Relaxed crystal structures

Ta2N3 (P-4m2), relaxed in r2SCAN:
{"group": "P-4m2", "cell": {"a": 2.972, "c": 5.779}, "sites": [["Ta", "2g", 0, 0.5, 0.2437], ["N", "2g", 0, 0.5, 0.8597], ["N", "1d", 0, 0, 0.5]]}

Ta2N3 (P-4m2), relaxed in PBEsol:
{"group": "P-4m2", "cell": {"a": 2.96, "c": 5.759}, "sites": [["Ta", "2g", 0, 0.5, 0.2437], ["N", "2g", 0, 0.5, 0.8598], ["N", "1d", 0, 0, 0.5]]}

Ta3N4 (Amm2), relaxed in r2SCAN:
{"group": "Amm2", "cell": {"a": 2.948, "b": 2.952, "c": 16.691}, "sites": [["Ta", "2b", 0.5, 0, 0.0907], ["Ta", "2b", 0.5, 0, 0.7492], ["Ta", "2a", 0, 0, 0.4169], ["N", "2a", 0, 0, 0.006], ["N", "2a", 0, 0, 0.6443], ["N", "2a", 0, 0, 0.2841], ["N", "2b", 0.5, 0, 0.8814]]}

Ta3N4 (Pm-3m), relaxed in PBEsol:
{"group": "Pm-3m", "cell": {"a": 4.26}, "sites": [["Ta", "3c", 0, 0.5, 0.5], ["N", "3d", 0.5, 0, 0], ["N", "1b", 0.5, 0.5, 0.5]]}

Ta2N (P-31m), relaxed in PBEsol:
{"group": "P-31m", "cell": {"a": 5.266, "c": 4.908}, "sites": [["Ta", "6k", 0.3332, 0, 0.2472], ["N", "1a", 0, 0, 0], ["N", "2d", "1/3", "2/3", 0.5]]}

Ta3N4 (Pm-3m), relaxed in r2SCAN:
{"group": "Pm-3m", "cell": {"a": 4.275}, "sites": [["Ta", "3c", 0, 0.5, 0.5], ["N", "3d", 0.5, 0, 0], ["N", "1b", 0.5, 0.5, 0.5]]}
